Relaxed structures from a DFT study of these cases:
- tetrakis(tert-butoxo)hafnium adsorbed on a full inhibitor layer of bis(dimethylamino)dimethylsilane (bound by SiMe2(NMe2)2 + H* → SiC4H12N* + C2H7N; 1.7 per nm²) on amorphous HfO2 with 6.7 OH per nm²
- the reaction O-H* + Hf(OtBu)4 → O-Hf(OtBu)3* + tBuOH (Hf(OtBu)4 = tetrakis(tert-butoxo)hafnium) at a full inhibitor layer of bis(dimethylamino)dimethylsilane (bound by SiMe2(NMe2)2 + H* → SiC4H12N* + C2H7N; 1.7 per nm²) on amorphous HfO2 with 6.7 OH per nm²
- the reaction O-[C4H12NSi]* + Hf(OtBu)4 → O-Hf(OtBu)3* + [C4H12NSi]OtBu (Hf(OtBu)4 = tetrakis(tert-butoxo)hafnium) at a full inhibitor layer of bis(dimethylamino)dimethylsilane (bound by SiMe2(NMe2)2 + H* → SiC4H12N* + C2H7N; 1.7 per nm²) on amorphous HfO2 with 6.7 OH per nm²
- tetrakis(tert-butoxo)hafnium adsorbed on a full inhibitor layer of bis(dimethylamino)dimethylsilane (bound by SiMe2(NMe2)2 + H* → SiC4H12N* + C2H7N; 1.7 per nm²), less one molecule per cell, on amorphous HfO2 with 6.7 OH per nm²
- the reaction O-H* + Hf(OtBu)4 → O-Hf(OtBu)3* + tBuOH (Hf(OtBu)4 = tetrakis(tert-butoxo)hafnium) at a full inhibitor layer of bis(dimethylamino)dimethylsilane (bound by SiMe2(NMe2)2 + H* → SiC4H12N* + C2H7N; 1.7 per nm²), less one molecule per cell, on amorphous HfO2 with 6.7 OH per nm²
- the reaction O-[C4H12NSi]* + Hf(OtBu)4 → O-Hf(OtBu)3* + [C4H12NSi]OtBu (Hf(OtBu)4 = tetrakis(tert-butoxo)hafnium) at a full inhibitor layer of bis(dimethylamino)dimethylsilane (bound by SiMe2(NMe2)2 + H* → SiC4H12N* + C2H7N; 1.7 per nm²), less one molecule per cell, on amorphous HfO2 with 6.7 OH per nm²

They can include metastable forms and reference structures, such as a clean host or a free molecule. Learned potentials proposed many of the starting structures, and made any amorphous part.

A slab (C16H51Hf29NO66Si), relaxed in r2SCAN+rVV10 with the first 49 atoms held:
164
Lattice="11.0452 0 0 -0.3012 10.8186 0 0 0 35" pbc="T T F"
H 3.936 6.808 6
O 4.147 7.473 6.655
H 0.503 1.544 7.021
H 2.618 3.776 7.005
O 1.034 0.885 7.479
O 1.971 3.436 7.627
H 6.892 8.544 7.691
O 1.544 9.102 7.869
O 9.528 8.735 8.066
Hf 3.057 7.979 8.209
H 4.377 10.627 8.22
O 2.018 6.307 8.3
O 4.565 9.685 8.311
O 6.901 8.257 8.61
Hf -0.088 9.996 8.559
O 10.165 4.413 8.75
Hf 2.333 1.742 8.914
O 4.261 1.958 8.916
Hf 1.026 4.792 8.981
H 6.879 6.044 8.958
O 9.872 0.572 9.287
O 6.962 5.309 9.578
O 7.571 2.533 9.751
Hf 8.725 8.243 9.782
O 1.72 0.124 9.932
Hf 5.617 9.168 10.042
O 1.548 3.061 10.13
Hf 8.717 4.309 10.109
O 3.958 7.954 10.117
Hf 5.618 2.347 10.356
O 9.403 6.454 10.389
O 10.53 9.066 10.431
O 5.564 0.263 10.567
Hf 8.797 1.012 10.78
O 7.66 9.826 10.836
O 0.983 5.385 10.872
O 5.046 4.194 10.951
O 6.887 7.56 10.973
O 9.74 2.813 11.216
Hf 6.206 5.764 11.69
O 1.466 8.172 11.661
Hf 0.733 10.249 11.7
Hf -0.152 6.857 11.828
Hf 0.517 3.438 11.92
O 7.726 4.499 11.956
O 4.279 2.079 12.061
O 6.846 1.814 12.203
Hf 3.387 7.977 12.179
O 5.192 9.052 12.168
O 9.97 0.171 12.26
O 4.18 6.118 12.342
O 0.995 1.49 12.353
O 2.788 10.182 12.545
Hf 5.155 0.298 12.63
O 10.296 5.039 12.603
Hf 7.389 8.707 12.736
Hf 4.039 3.968 12.813
O 9.411 8.103 12.786
O 2.076 3.962 13.157
O 6.752 6.897 13.463
O 6.697 10.466 13.482
Hf 7.496 3.144 13.591
O 5.804 4.288 13.609
O 0.455 9.912 13.733
O 0.376 6.88 13.924
Hf 10.796 1.069 13.998
O -0.056 3.159 14.232
O 3.011 8.123 14.24
O 8.868 1.736 14.253
O 4.438 0.106 14.521
Hf 10.235 5.158 14.59
Hf 10.157 8.602 14.748
O 8.291 4.713 14.803
O 7.955 8.78 14.826
Hf 2.252 10.087 14.765
H 5.804 4.891 14.927
O 3.874 2.804 14.992
Hf 7.912 0.147 15.134
O 1.569 1.226 15.097
O 6.559 1.883 15.056
Hf 1.885 3.334 15.132
O 3.234 5.234 15.07
Hf 7.423 6.722 15.361
Hf 1.935 6.809 15.37
O 9.631 10.529 15.402
O 9.461 6.851 15.637
O 0.763 5.046 15.834
O 5.89 5.354 15.842
O 0.998 8.634 15.866
Hf 4.89 1.399 15.999
O 6.201 10.727 16.664
O 3.129 10.733 16.768
Hf 4.209 4.852 16.872
O 6.564 7.751 16.871
H 6.084 9.781 16.885
H 8.062 2.435 16.96
O 2.464 3.596 17.221
O 2.946 6.609 17.184
O 5.096 2.945 17.435
H 9.236 3.672 17.377
H 9.698 1.959 17.499
H 6.01 7.255 17.489
C 8.881 2.673 17.644
H 1.744 4.129 17.584
H 0.123 10.203 17.689
H 3.002 7.4 17.783
H 0.877 1.068 17.949
H 5.883 3.01 18.02
C 1.006 0.049 18.327
Si 2.526 10.514 18.282
H 8.252 8.574 18.39
O 5.102 5.596 18.503
H 9.693 7.556 18.471
H 7.272 0.81 18.839
N 2.874 8.87 18.849
H 4.962 9.176 18.823
C 9.082 8.269 19.031
C 8.384 2.651 19.086
H 3.389 1.914 19.184
O 7.203 3.458 19.156
H 0.88 8.294 19.198
H 0.613 0.013 19.347
H 9.693 9.141 19.268
H 4.758 0.834 19.447
C 3.666 0.892 19.448
H 8.894 0.59 19.499
C 8.014 1.237 19.516
C 4.198 8.724 19.461
H 4.443 7.662 19.567
H 9.658 4.272 19.734
C 1.847 8.261 19.698
Hf 6.431 5.139 19.82
H 2.096 7.211 19.881
H 10.364 2.661 19.963
C 9.439 3.24 20.017
O 7.765 6.505 19.952
C 8.552 7.63 20.309
H 6.855 8.958 20.428
H 3.328 0.701 20.472
H 7.606 1.247 20.53
H 4.257 9.194 20.454
H 3.306 3.7 20.611
H 10.328 6.44 20.64
H 1.756 8.754 20.679
H 3.01 5.418 20.925
H 9.086 3.228 21.053
C 7.665 8.609 21.072
C 9.699 7.143 21.19
C 3.172 4.446 21.397
H 8.238 9.479 21.401
O 5.525 4.86 21.495
H 10.321 7.98 21.513
H 7.233 8.122 21.949
H 2.28 4.185 21.973
H 4.854 2.397 22.11
H 9.307 6.639 22.076
C 4.408 4.5 22.29
C 4.689 3.131 22.902
H 4.063 6.535 22.916
C 4.245 5.561 23.373
H 3.851 2.797 23.517
H 5.583 3.175 23.526
H 3.406 5.323 24.03
H 5.153 5.626 23.975

A molecule (C8H21NOSi), relaxed in r2SCAN+rVV10:
32
C8H21NOSi
Si -0.72 -0.971 -0.028
C -2.354 -1.579 0.618
H -2.383 -2.67 0.648
H -2.55 -1.212 1.627
H -3.171 -1.231 -0.016
C -0.397 -1.648 -1.738
H -0.338 -2.739 -1.725
H 0.521 -1.271 -2.193
H -1.225 -1.37 -2.395
C 0.548 -1.106 2.402
N 0.556 -1.486 1.005
C 1.842 -1.984 0.579
H -0.425 -0.706 2.689
H 1.302 -0.333 2.621
H 0.765 -1.966 3.048
H 2.136 -2.861 1.171
H 2.638 -1.232 0.697
H 1.817 -2.284 -0.468
C -0.43 1.998 -1.959
C -0.105 1.736 -0.492
C -0.473 2.945 0.359
C 1.375 1.406 -0.321
O -0.936 0.664 -0.031
H 0.13 2.859 -2.332
H -0.174 1.132 -2.572
H -1.495 2.2 -2.074
H -0.258 2.743 1.409
H -1.538 3.159 0.261
H 0.092 3.826 0.049
H 1.6 1.178 0.722
H 1.986 2.257 -0.628
H 1.664 0.548 -0.932

A slab (C20H61Hf29NO67Si), relaxed in r2SCAN+rVV10 with the first 49 atoms held:
179
Lattice="11.0452 0 0 -0.3012 10.8186 0 0 0 32.5" pbc="T T F"
H 3.936 6.808 6
O 4.147 7.473 6.655
H 0.503 1.544 7.021
H 2.618 3.776 7.005
O 1.034 0.885 7.479
O 1.971 3.436 7.627
H 6.892 8.544 7.691
O 1.544 9.102 7.869
O 9.528 8.735 8.066
Hf 3.057 7.979 8.209
H 4.377 10.627 8.22
O 2.018 6.307 8.3
O 4.565 9.685 8.312
O 6.901 8.257 8.61
Hf -0.088 9.996 8.559
O 10.165 4.413 8.75
Hf 2.333 1.742 8.914
O 4.261 1.958 8.916
Hf 1.026 4.792 8.981
H 6.879 6.044 8.958
O 9.872 0.572 9.287
O 6.962 5.309 9.578
O 7.571 2.533 9.751
Hf 8.725 8.243 9.782
O 1.72 0.124 9.932
Hf 5.617 9.168 10.042
O 1.548 3.061 10.13
Hf 8.717 4.309 10.109
O 3.958 7.954 10.117
Hf 5.618 2.347 10.356
O 9.403 6.454 10.389
O 10.53 9.066 10.431
O 5.564 0.263 10.567
Hf 8.797 1.012 10.78
O 7.66 9.826 10.836
O 0.983 5.385 10.872
O 5.046 4.194 10.951
O 6.887 7.56 10.973
O 9.74 2.813 11.216
Hf 6.206 5.764 11.69
O 1.466 8.172 11.661
Hf 0.733 10.249 11.7
Hf -0.152 6.857 11.828
Hf 0.517 3.438 11.92
O 7.726 4.499 11.956
O 4.279 2.079 12.061
O 6.846 1.814 12.203
Hf 3.387 7.977 12.179
O 5.192 9.052 12.168
O 9.959 0.178 12.263
O 0.991 1.494 12.349
O 4.184 6.126 12.351
Hf 5.183 0.307 12.635
O 10.287 5.052 12.601
O 2.773 10.183 12.551
Hf 7.39 8.694 12.738
Hf 4.038 3.952 12.827
O 9.414 8.098 12.8
O 2.07 4.015 13.155
O 6.753 6.893 13.479
O 6.731 10.467 13.451
Hf 7.482 3.156 13.589
O 5.805 4.327 13.631
O 0.434 9.907 13.729
O 0.404 6.879 13.939
Hf 10.776 1.075 13.993
O -0.071 3.173 14.213
O 8.86 1.763 14.298
O 2.992 8.091 14.259
O 4.188 10.807 14.517
Hf 10.234 5.162 14.585
Hf 2.247 10.076 14.734
O 3.862 2.799 14.832
O 8.283 4.72 14.823
Hf 10.145 8.616 14.752
O 7.934 8.773 14.842
O 6.515 1.86 14.951
H 5.791 4.918 14.985
Hf 7.894 0.155 15.124
O 1.524 1.241 15.067
Hf 1.856 3.325 15.125
O 3.229 5.253 15.159
Hf 7.431 6.715 15.382
Hf 1.898 6.809 15.411
O 9.611 10.533 15.395
O 9.461 6.852 15.614
O 0.757 5.061 15.834
Hf 4.847 1.418 15.924
O 5.872 5.362 15.918
O 0.994 8.635 15.88
O 3.308 0.05 16.621
O 6.531 0.028 16.695
Hf 4.182 4.705 16.874
O 6.721 7.708 17.004
O 2.552 3.44 17.091
H 6.136 9.951 17.06
H 2.641 0.292 17.271
O 5.155 2.891 17.311
H 8.304 3.98 17.289
O 2.983 6.552 17.409
H -0.181 7.331 17.713
H 3.486 7.331 17.705
H 6.175 7.317 17.693
H 5.999 3.122 17.9
H 2.101 3.842 17.963
H 7.556 5.42 18.001
H 0.734 2.099 18.059
H 10.636 3.452 18.073
H 4.477 9.411 18.125
C 7.979 4.44 18.228
H 0.755 9.45 18.366
H 8.114 1.874 18.507
H 9.308 7.665 18.48
C 10.305 7.246 18.643
C 0.097 2.713 18.698
N 6.983 3.597 18.89
H 8.849 4.597 18.869
O 4.614 5.044 18.937
H 10.213 6.187 18.88
H 2.913 9.657 18.898
C 3.988 9.769 19.032
H 4.524 0.014 19.147
H 10.396 2.057 19.148
O 1.728 4.43 19.195
H 10.326 9.941 19.205
C 7.573 2.334 19.339
C 0.237 9.425 19.328
H 6.793 1.641 19.649
H 6.502 8.818 19.551
H 2.516 1.968 19.743
C 0.912 3.408 19.793
C 0.002 7.976 19.752
Si 5.803 4.434 19.924
Hf 2.762 6.149 19.879
O 4.165 7.587 19.903
O 1.25 7.334 19.952
H 7.161 6.497 20.135
H 0.824 9.96 20.077
H 8.278 2.475 20.168
C 4.439 8.94 20.218
H 10.319 4.721 20.331
C 5.94 9.13 20.437
C 1.81 2.378 20.471
H 4.743 2.283 20.555
H 6.163 10.182 20.631
C -0.023 4.045 20.816
C 6.714 5.773 20.819
H 1.217 1.555 20.877
H 9.29 8.407 20.943
C 5.164 3.14 21.084
C 10.264 7.928 21.061
H 2.371 2.84 21.281
H 6.288 8.547 21.291
H 2.61 9.179 21.336
H 10.456 3.278 21.351
H 7.52 5.329 21.413
H 10.104 6.893 21.37
H 0.554 4.621 21.539
H 6.05 6.321 21.484
C 3.675 9.378 21.466
H 3.812 10.448 21.649
H 5.963 2.785 21.739
H 4.378 3.571 21.7
O 2.928 5.522 21.707
H -0.232 8.443 21.852
H 4.026 8.837 22.346
H 2.076 7.65 23.041
C 2.872 5.641 23.122
H 0.845 6.387 23.117
H 4.566 6.984 23.167
H 1.506 3.968 23.376
H 4.987 5.281 23.399
H 3.216 3.523 23.481
C 1.825 6.688 23.488
C 4.25 6.05 23.634
C 2.484 4.293 23.732
H 1.763 6.811 24.572
H 4.234 6.192 24.717
H 2.442 4.374 24.82

A slab (C20H61Hf29NO67Si), relaxed in r2SCAN+rVV10 with the first 49 atoms held:
179
Lattice="11.0452 0 0 -0.3012 10.8186 0 0 0 32.5" pbc="T T F"
H 3.936 6.808 6
O 4.147 7.473 6.655
H 0.503 1.544 7.021
H 2.618 3.776 7.005
O 1.034 0.885 7.479
O 1.971 3.436 7.627
H 6.892 8.544 7.691
O 1.544 9.102 7.869
O 9.528 8.735 8.066
Hf 3.057 7.979 8.209
H 4.377 10.627 8.22
O 2.018 6.307 8.3
O 4.565 9.685 8.312
O 6.901 8.257 8.61
Hf -0.088 9.996 8.559
O 10.165 4.413 8.75
Hf 2.333 1.742 8.914
O 4.261 1.958 8.916
Hf 1.026 4.792 8.981
H 6.879 6.044 8.958
O 9.872 0.572 9.287
O 6.962 5.309 9.578
O 7.571 2.533 9.751
Hf 8.725 8.243 9.782
O 1.72 0.124 9.932
Hf 5.617 9.168 10.042
O 1.548 3.061 10.13
Hf 8.717 4.309 10.109
O 3.958 7.954 10.117
Hf 5.618 2.347 10.356
O 9.403 6.454 10.389
O 10.53 9.066 10.431
O 5.564 0.263 10.567
Hf 8.797 1.012 10.78
O 7.66 9.826 10.836
O 0.983 5.385 10.872
O 5.046 4.194 10.951
O 6.887 7.56 10.973
O 9.74 2.813 11.216
Hf 6.206 5.764 11.69
O 1.466 8.172 11.661
Hf 0.733 10.249 11.7
Hf -0.152 6.857 11.828
Hf 0.517 3.438 11.92
O 7.726 4.499 11.956
O 4.279 2.079 12.061
O 6.846 1.814 12.203
Hf 3.387 7.977 12.179
O 5.192 9.052 12.168
O 9.958 0.163 12.26
O 0.985 1.478 12.335
O 4.175 6.115 12.33
O 2.798 10.178 12.548
Hf 5.151 0.298 12.637
O 10.292 5.04 12.591
Hf 7.383 8.694 12.744
Hf 4.034 3.997 12.778
O 9.407 8.091 12.791
O 2.09 3.895 13.153
O 6.737 6.885 13.47
O 6.692 10.459 13.483
Hf 7.479 3.129 13.609
O 5.782 4.261 13.612
O 0.453 9.903 13.727
O 0.391 6.869 13.918
Hf 10.786 1.062 13.98
O -0.072 3.152 14.206
O 3.017 8.113 14.245
O 8.862 1.731 14.262
O 4.435 0.147 14.535
Hf 10.224 5.15 14.574
Hf 10.161 8.594 14.749
O 8.281 4.698 14.82
O 7.941 8.761 14.839
Hf 2.254 10.084 14.759
H 5.791 4.887 14.935
O 3.214 5.22 15.025
Hf 7.913 0.133 15.132
O 1.567 1.226 15.057
O 6.564 1.877 15.094
Hf 1.862 3.315 15.138
O 3.901 2.861 15.232
Hf 7.429 6.696 15.38
Hf 1.928 6.801 15.373
O 9.629 10.519 15.385
O 9.467 6.837 15.62
O 0.747 5.03 15.802
O 5.874 5.325 15.857
O 0.987 8.622 15.862
Hf 4.922 1.351 16.087
O 3.092 10.702 16.705
O 6.251 10.713 16.687
Hf 4.176 4.672 16.807
O 6.699 7.633 16.996
H 6.163 9.796 17.007
O 2.35 3.565 17.218
O 2.906 6.437 17.192
H 0.401 0.485 17.32
H 2.483 10.741 17.451
O 4.997 2.8 17.598
H 1.652 4.126 17.576
H 6.084 7.148 17.563
H 10.516 1.862 17.923
H 7.394 4.301 17.89
H 0.344 6.243 17.894
H 2.891 6.83 18.071
H 9.373 9.686 18.074
C 0.212 1.103 18.199
H 1.132 1.621 18.479
H 7.951 2.723 18.452
H 5.473 2.917 18.455
O 4.941 5.442 18.508
H 9.805 5.811 18.533
H 10.365 7.487 18.621
H 4.6 10.408 18.648
H 8.676 0.191 18.699
C 10.68 6.444 18.696
C 7.691 3.739 18.779
C 9.181 10.313 18.948
H 8.599 4.193 19.203
C 10.75 0.243 19.349
H 6.178 0.466 19.512
H 1.738 4.704 19.48
H 7.463 6.867 19.627
H 5.808 9.515 19.574
C 5.204 10.425 19.555
O 0.411 10.105 19.652
H 3.226 1.084 19.815
N 6.6 3.693 19.751
H 0.13 4.026 19.826
H 8.834 9.674 19.765
Si 5.649 5.174 19.934
C 0.864 4.777 20.129
C 0.275 6.181 20.053
O 1.346 7.111 20.226
H 9.762 1.866 20.394
C 6.716 6.633 20.39
H 6.073 7.511 20.502
C 10.506 1.092 20.593
C 3.806 0.997 20.739
H 7.334 1.977 20.726
O 3.361 9.421 20.666
H 4.485 1.849 20.787
Hf 1.482 8.976 20.779
C 4.28 10.5 20.76
H 0.389 1.579 20.902
C 7.032 3.005 20.959
H 3.798 3.991 21.103
H 1.194 4.551 21.145
H 9.509 5.633 21.11
H 9.835 7.368 21.104
C 10.303 6.38 21.172
C 4.385 4.896 21.273
H 3.688 5.739 21.261
H 7.23 6.48 21.342
H 10.149 0.468 21.415
H 7.898 3.496 21.432
H 3.12 1.052 21.59
H 6.225 2.962 21.691
H 10.792 6.29 22.145
H 5.575 9.39 22.082
C 5.055 10.349 22.065
H 6.095 0.327 22.174
H 4.823 4.84 22.272
O 0.867 9.195 22.575
H 4.372 10.388 22.917
H 9.521 9.857 23.47
H 0.654 0.706 23.694
H 9.82 8.141 23.782
C 0.532 9.386 23.934
C 10.078 9.154 24.092
H 2.272 0.161 24.17
C 0.901 10.816 24.318
H 1.074 7.364 24.46
H 2.396 8.532 24.612
C 1.325 8.382 24.764
H 9.768 9.29 25.13
H 0.963 0.197 25.364
H 1.105 8.491 25.828

A slab (C20H61Hf29NO67Si), relaxed in r2SCAN+rVV10 with the first 49 atoms held:
179
Lattice="11.0452 0 0 -0.3012 10.8186 0 0 0 32.5" pbc="T T F"
H 3.936 6.808 6
O 4.147 7.473 6.655
H 0.503 1.544 7.021
H 2.618 3.776 7.005
O 1.034 0.885 7.479
O 1.971 3.436 7.627
H 6.892 8.544 7.691
O 1.544 9.102 7.869
O 9.528 8.735 8.066
Hf 3.057 7.979 8.209
H 4.377 10.627 8.22
O 2.018 6.307 8.3
O 4.565 9.685 8.312
O 6.901 8.257 8.61
Hf -0.088 9.996 8.559
O 10.165 4.413 8.75
Hf 2.333 1.742 8.914
O 4.261 1.958 8.916
Hf 1.026 4.792 8.981
H 6.879 6.044 8.958
O 9.872 0.572 9.287
O 6.962 5.309 9.578
O 7.571 2.533 9.751
Hf 8.725 8.243 9.782
O 1.72 0.124 9.932
Hf 5.617 9.168 10.042
O 1.548 3.061 10.13
Hf 8.717 4.309 10.109
O 3.958 7.954 10.117
Hf 5.618 2.347 10.356
O 9.403 6.454 10.389
O 10.53 9.066 10.431
O 5.564 0.263 10.567
Hf 8.797 1.012 10.78
O 7.66 9.826 10.836
O 0.983 5.385 10.872
O 5.046 4.194 10.951
O 6.887 7.56 10.973
O 9.74 2.813 11.216
Hf 6.206 5.764 11.69
O 1.466 8.172 11.661
Hf 0.733 10.249 11.7
Hf -0.152 6.857 11.828
Hf 0.517 3.438 11.92
O 7.726 4.499 11.956
O 4.279 2.079 12.061
O 6.846 1.814 12.203
Hf 3.387 7.977 12.179
O 5.192 9.052 12.168
O 9.958 0.165 12.262
O 0.982 1.48 12.336
O 4.176 6.115 12.333
O 2.795 10.18 12.547
Hf 5.155 0.3 12.635
O 10.295 5.04 12.596
Hf 7.385 8.696 12.743
Hf 4.033 3.993 12.786
O 9.407 8.092 12.795
O 2.086 3.9 13.15
O 6.743 6.887 13.468
O 6.697 10.46 13.486
Hf 7.486 3.13 13.607
O 5.79 4.265 13.608
O 0.452 9.904 13.728
O 0.393 6.871 13.919
Hf 10.788 1.062 13.984
O -0.071 3.155 14.218
O 3.017 8.112 14.243
O 8.863 1.73 14.27
O 4.446 0.13 14.529
Hf 10.23 5.154 14.582
O 8.287 4.7 14.82
Hf 10.162 8.597 14.752
O 7.939 8.762 14.843
Hf 2.258 10.088 14.753
H 5.802 4.896 14.908
O 3.208 5.213 15.016
Hf 7.907 0.136 15.141
O 1.572 1.228 15.055
O 6.564 1.873 15.086
Hf 1.863 3.322 15.137
O 3.901 2.859 15.187
Hf 7.435 6.704 15.377
Hf 1.932 6.803 15.372
O 9.625 10.519 15.387
O 9.472 6.841 15.626
O 0.751 5.042 15.82
O 5.881 5.336 15.834
O 0.992 8.623 15.865
Hf 4.915 1.359 16.075
O 3.097 10.711 16.695
O 6.241 10.73 16.718
Hf 4.199 4.676 16.788
O 6.697 7.634 16.998
H 6.141 9.805 17.009
O 2.38 3.566 17.208
O 2.973 6.47 17.168
H 0.486 0.226 17.312
H 2.475 10.791 17.426
H 10.7 1.744 17.649
O 5.024 2.821 17.552
H 1.698 4.121 17.606
H 6.103 7.125 17.568
H 7.47 4.343 17.686
H 3.123 6.959 17.982
C 0.321 0.985 18.076
H 8.026 2.727 18.109
H 0.423 6.941 18.177
H 9.276 9.743 18.205
H 1.266 1.477 18.322
H 5.582 2.953 18.374
H 10.154 5.788 18.433
C 7.787 3.716 18.522
O 4.982 5.443 18.496
H 8.689 0.399 18.624
C 10.711 6.61 18.889
H 3.26 9.039 18.866
H 5.023 8.965 18.926
H 8.708 4.135 18.952
C 9.127 10.495 18.982
H 10.023 7.443 19.054
C 10.752 0.357 19.317
H 2.083 5.287 19.335
H 5.214 0.71 19.428
H 3.441 0.655 19.473
N 6.714 3.602 19.511
H 7.744 6.616 19.496
C 4.117 8.89 19.533
H 0.718 4.16 19.561
Si 5.81 5.09 19.841
O 0.304 10.182 19.79
H 8.719 10.001 19.869
C 1.258 5.008 19.993
H 4.064 7.884 19.957
C 4.348 0.52 20.067
H 9.94 2.224 20.067
C 0.326 6.194 20.2
H 7.423 1.773 20.272
C 6.975 6.481 20.26
H 6.434 7.425 20.345
C 10.577 1.406 20.411
C 7.12 2.762 20.632
H 0.506 1.82 20.684
O 1.099 7.287 20.673
C 4.096 9.932 20.653
H 4.337 1.26 20.869
H 1.682 4.688 20.946
H 9.703 5.018 20.946
H 6.241 9.916 20.997
H 4.057 3.861 21.091
H 7.971 3.184 21.186
H 7.469 6.295 21.216
Hf 1.093 9.147 21.202
H 10.125 0.964 21.301
H 6.292 2.625 21.326
C 4.672 4.745 21.273
C 10.334 5.852 21.264
H 3.994 5.592 21.407
O 2.934 9.731 21.443
H 9.694 6.715 21.454
C 5.314 9.777 21.559
H 5.325 8.783 22.011
H 5.212 4.603 22.211
H 10.835 5.575 22.194
H 5.276 10.517 22.361
H 8.606 8.587 22.618
H 8.627 10.358 22.64
O 0.065 9.405 22.799
C 8.764 9.464 23.251
C 10.168 9.44 23.853
H 10.616 0.767 24.041
H 8.002 9.464 24.034
H 10.188 7.296 24.107
C 10.361 8.191 24.708
C 10.423 10.701 24.672
H 0.336 8.158 25.095
H 0.393 10.687 25.073
H 9.719 10.777 25.503
H 9.668 8.184 25.551

A slab (C4H25Hf28NO63Si), relaxed in r2SCAN+rVV10 with the first 49 atoms held:
122
Lattice="11.0452 0 0 -0.3012 10.8186 0 0 0 30" pbc="T T F"
H 3.936 6.808 6
O 4.147 7.473 6.655
H 0.503 1.544 7.021
H 2.618 3.776 7.005
O 1.034 0.885 7.479
O 1.971 3.436 7.627
H 6.892 8.544 7.691
O 1.544 9.102 7.87
O 9.528 8.735 8.066
Hf 3.057 7.979 8.209
H 4.377 10.627 8.22
O 2.018 6.307 8.3
O 4.565 9.685 8.312
O 6.901 8.257 8.61
Hf -0.088 9.996 8.559
O 10.165 4.413 8.75
Hf 2.333 1.742 8.914
O 4.261 1.958 8.916
Hf 1.026 4.792 8.981
H 6.879 6.044 8.958
O 9.872 0.572 9.287
O 6.962 5.309 9.578
O 7.571 2.533 9.751
Hf 8.725 8.243 9.782
O 1.72 0.124 9.932
Hf 5.617 9.168 10.042
O 1.548 3.061 10.13
Hf 8.717 4.309 10.109
O 3.958 7.954 10.117
Hf 5.618 2.347 10.356
O 9.403 6.454 10.389
O 10.53 9.066 10.431
O 5.564 0.263 10.567
Hf 8.797 1.012 10.78
O 7.66 9.826 10.836
O 0.983 5.385 10.872
O 5.046 4.194 10.951
O 6.887 7.56 10.973
O 9.74 2.813 11.216
Hf 6.206 5.764 11.69
O 1.466 8.172 11.661
Hf 0.733 10.249 11.7
Hf -0.152 6.857 11.828
Hf 0.517 3.438 11.92
O 7.726 4.499 11.956
O 4.279 2.079 12.061
O 6.846 1.814 12.203
Hf 3.387 7.977 12.179
O 5.192 9.052 12.168
O 9.966 0.171 12.26
O 0.994 1.486 12.347
O 4.179 6.119 12.344
Hf 5.157 0.298 12.633
O 10.288 5.042 12.593
O 2.789 10.186 12.55
Hf 7.384 8.687 12.747
Hf 4.041 3.974 12.811
O 9.41 8.099 12.801
O 2.08 3.957 13.143
O 6.75 6.886 13.465
O 6.709 10.462 13.474
Hf 7.485 3.144 13.591
O 5.803 4.298 13.618
O 0.45 9.912 13.73
O 0.402 6.868 13.915
Hf 10.788 1.065 13.988
O -0.063 3.158 14.205
O 3.011 8.116 14.246
O 8.864 1.741 14.268
O 4.469 0.076 14.532
Hf 10.246 5.153 14.578
Hf 10.163 8.611 14.749
O 8.298 4.707 14.83
Hf 2.257 10.089 14.758
H 5.754 4.959 14.938
O 7.926 8.757 14.86
O 6.555 1.88 15.038
O 3.879 2.828 15
Hf 7.897 0.15 15.129
O 1.556 1.229 15.077
Hf 1.868 3.328 15.116
O 3.205 5.229 15.067
Hf 7.472 6.669 15.378
Hf 1.923 6.811 15.375
O 9.612 10.525 15.393
O 9.501 6.844 15.615
O 0.752 5.034 15.83
O 5.845 5.408 15.857
O 0.987 8.637 15.862
Hf 4.887 1.417 16.006
O 3.104 10.767 16.7
O 6.223 10.798 16.716
Hf 4.185 4.759 16.859
H 6 9.917 17.044
O 2.42 3.533 17.189
O 2.936 6.524 17.196
O 6.988 7.426 17.176
H 2.768 0.1 17.404
O 5.069 2.891 17.451
H 1.716 4.066 17.58
H 7.616 8.043 17.561
H 8.131 3.379 17.738
H 7.538 5.033 17.951
H 3.074 7.004 18.015
H 5.735 3.065 18.209
C 7.856 4.135 18.483
O 4.759 5.362 18.678
H 8.747 4.384 19.073
N 6.764 3.649 19.33
H 7.58 1.726 19.535
H 7.169 6.83 19.782
Si 5.664 4.903 19.937
C 7.194 2.534 20.165
C 6.633 6.345 20.6
H 6.355 2.141 20.738
H 7.991 2.82 20.866
H 4.088 3.235 20.866
H 5.966 7.087 21.044
C 4.605 4.118 21.252
H 7.354 6.041 21.363
H 3.839 4.831 21.567
H 5.169 3.826 22.14
